Relaxed point defects in Ra2SnO4 (I4/mmm)

Each is one defect in a periodic cell, named by the atoms that it adds and removes. Nearby atoms may have rearranged, and its site needn't be the most stable one. Unless it was free, the lattice is the bulk crystal's, which may come from another functional.

One interstitial Cl atom (ClO36Ra18Sn9, charge -1), loosely relaxed in r2SCAN:
64
Lattice="-6.3242 -6.3242 -6.8698 -6.3242 6.3242 -6.8698 6.3242 -6.3242 -6.8698" pbc="T T T"
O -6.317 -6.292 -18.546
Ra -2.107 -10.54 -15.756
O -4.183 -8.427 -15.805
O -8.432 -4.215 -15.828
O -4.118 -4.217 -15.782
Ra -6.324 -6.308 -15.743
Ra -2.107 -6.298 -15.742
Ra -6.321 -2.126 -15.744
Ra -2.105 -2.137 -15.742
O -6.345 -4.216 -13.879
O -2.108 -8.486 -13.786
O -0.054 -10.541 -13.696
O -4.2 -6.341 -13.739
O -0.016 -6.341 -13.74
Sn -4.223 -4.218 -13.71
Sn 0.008 -4.217 -13.71
O -4.199 -2.093 -13.74
O -0.016 -2.093 -13.739
O -2.108 -4.218 -13.605
O -8.433 -2.131 -13.608
Ra -2.107 -6.589 -11.775
Ra -2.107 -1.845 -11.776
O 0.006 -8.466 -11.677
O -4.607 -4.218 -11.722
O 0.389 -4.217 -11.722
Ra -10.523 -2.107 -11.739
Ra -6.343 -2.105 -11.741
O -4.222 0.03 -11.677
O -8.433 0.095 -11.703
Cl -2.11 -4.218 -10.307
O -2.108 -6.714 -8.894
O 2.142 -6.331 -8.936
O -6.356 -2.102 -8.936
O -2.108 -1.721 -8.894
Ra -4.216 0.018 -8.875
O -6.422 2.105 -8.912
Ra -4.22 4.196 -8.876
Ra -4.483 -4.216 -8.837
Ra 0.268 -4.216 -8.838
O -2.107 -4.217 -7.007
O -4.194 2.107 -7.009
O -4.232 -6.31 -6.875
Sn -2.108 -6.332 -6.906
O 0.016 -6.309 -6.875
Sn 2.109 -6.324 -6.871
O 4.216 -6.271 -6.917
Sn -6.325 -2.111 -6.871
O -4.232 -2.125 -6.875
Sn -2.108 -2.102 -6.906
O 0.016 -2.125 -6.875
Sn 2.11 -2.111 -6.87
Sn -2.108 2.107 -6.871
O 2.163 -4.218 -6.828
O -2.108 0.021 -6.738
Ra -4.187 -4.216 -4.876
Ra -0.026 -4.216 -4.875
Ra 4.213 -4.216 -4.856
Ra -4.197 -0.004 -4.872
Ra -0.022 -0.006 -4.871
O -2.109 -2.206 -4.833
O 2.102 -2.139 -4.806
O -2.108 2.108 -4.783
O -0.032 -0.006 -2.066
Sn -0.002 0 -0.001

One interstitial Cl atom (ClO36Ra18Sn9, charge +1), loosely relaxed in r2SCAN:
64
Lattice="-6.3242 -6.3242 -6.8698 -6.3242 6.3242 -6.8698 6.3242 -6.3242 -6.8698" pbc="T T T"
O -6.327 -6.238 -18.551
O -4.209 -4.279 -15.761
Ra -2.283 -6.289 -15.674
Ra -6.33 -2.163 -15.689
Ra -2.083 -2.177 -15.702
O -6.326 -4.329 -13.773
O -0.003 -6.435 -13.66
Sn -4.212 -4.282 -13.701
O -2.11 -4.277 -13.667
Sn -0.003 -4.269 -13.667
O -8.473 -2.165 -13.742
O -4.181 -2.165 -13.743
Sn -8.446 -0.051 -13.706
Sn -4.208 -0.051 -13.706
O -10.557 -0.034 -13.738
O -6.327 -0.033 -13.711
O -2.096 -0.036 -13.735
Sn -0.002 -0.026 -13.733
O -2.066 -8.472 -13.641
O -4.245 -6.386 -13.647
O -0.001 -2.141 -13.632
Sn -0.002 -8.466 -13.382
Ra -6.328 -2.202 -12.032
Ra -2.161 -6.331 -11.66
Ra -2.117 -2.146 -11.694
O -8.529 -0.037 -11.67
O -4.123 -0.041 -11.671
O 0.001 -4.296 -11.614
O -4.228 -4.249 -11.644
O 0.005 -8.551 -11.413
O -6.323 -0.831 -9.821
Cl -6.334 -2.289 -9.07
O -2.097 -6.363 -8.894
O 2.095 -6.369 -8.895
Ra -4.053 -4.383 -8.851
Ra 4.043 -4.385 -8.851
O -2.127 -2.16 -8.858
O 2.126 -2.158 -8.858
O -2.119 2.043 -8.89
Ra -0.001 -4.247 -8.815
Ra 0.001 -0.077 -8.824
Ra -4.046 0.033 -8.809
O -6.326 2.108 -8.839
Ra -4.242 4.152 -8.836
O -6.329 -4.141 -7.058
O -2.1 -4.267 -6.826
O 2.096 -4.268 -6.829
Sn -2.106 -2.168 -6.792
O -0.002 -2.174 -6.802
Sn 2.102 -2.169 -6.792
O -4.264 -2.147 -6.784
O -2.084 -0.061 -6.779
O -4.22 2.047 -6.799
Sn -2.116 2.044 -6.831
Ra -4.171 -4.314 -4.794
Ra 0.003 -4.349 -4.772
Ra 4.162 -4.31 -4.794
Ra -0.001 -0.059 -4.8
Ra -4.168 -0.011 -4.791
O -2.105 2.073 -4.773
Ra -4.209 4.185 -4.822
O -2.125 -2.181 -4.738
O 2.115 -2.18 -4.739
O -0.006 -0.066 -2.039

One interstitial Cl atom (ClO36Ra18Sn9, atomic moments summing to 0.8 μB), loosely relaxed in r2SCAN:
64
Lattice="-6.3242 -6.3242 -6.8698 -6.3242 6.3242 -6.8698 6.3242 -6.3242 -6.8698" pbc="T T T"
O -4.212 -4.298 -15.756
Ra -2.201 -6.325 -15.699
Ra -6.327 -2.178 -15.7
Ra -2.083 -2.187 -15.696
O -6.327 -4.336 -13.755
O -10.569 -0.062 -13.774
O -2.083 -0.062 -13.773
O -2.065 -8.496 -13.664
O -0.002 -6.429 -13.69
Sn -4.214 -4.292 -13.696
O -2.112 -4.287 -13.667
Sn -0.003 -4.267 -13.667
O -8.459 -2.175 -13.749
O -4.194 -2.175 -13.749
Sn -8.46 -0.059 -13.71
Sn -4.192 -0.059 -13.711
O -6.326 -0.031 -13.692
Sn -0.002 -0.049 -13.691
O -0.002 -10.555 -13.637
O -4.243 -6.398 -13.641
O -0.002 -2.147 -13.6
Sn -0.002 -8.492 -13.431
Ra -6.326 -2.164 -11.961
Ra -2.136 -6.359 -11.667
Ra -2.124 -2.155 -11.683
O -8.657 -0.043 -11.7
O -3.996 -0.044 -11.701
O -4.22 -4.271 -11.637
O -0.003 -4.32 -11.611
O -0.002 -0.024 -11.62
O -0.003 -8.45 -11.44
O -6.326 -0.222 -10.184
Cl -6.326 -2.343 -9.073
O -2.089 -6.368 -8.896
O 2.084 -6.369 -8.897
O -2.118 -2.173 -8.856
O 2.113 -2.172 -8.857
O -2.117 2.027 -8.886
Ra -4.099 -4.384 -8.833
Ra 4.092 -4.386 -8.833
Ra -0.002 -4.262 -8.811
Ra -0.003 -0.086 -8.817
Ra -4.126 0 -8.83
O -6.326 2.248 -8.819
Ra -4.245 4.135 -8.826
O -2.108 -4.274 -6.827
O 2.103 -4.274 -6.827
O -4.263 -2.171 -6.793
Sn -2.11 -2.178 -6.792
O -0.002 -2.175 -6.799
Sn 2.105 -2.178 -6.792
O -2.086 -0.074 -6.771
O -4.217 2.036 -6.797
Sn -2.116 2.032 -6.826
Ra -0.001 -4.353 -4.762
Ra -4.192 -4.316 -4.792
Ra 4.187 -4.316 -4.792
Ra -0.003 -0.056 -4.801
Ra -4.192 -0.034 -4.795
O -2.109 2.053 -4.766
Ra -4.205 4.168 -4.812
O -2.13 -2.184 -4.738
O 2.126 -2.183 -4.738
O -0.002 -0.036 -2.021
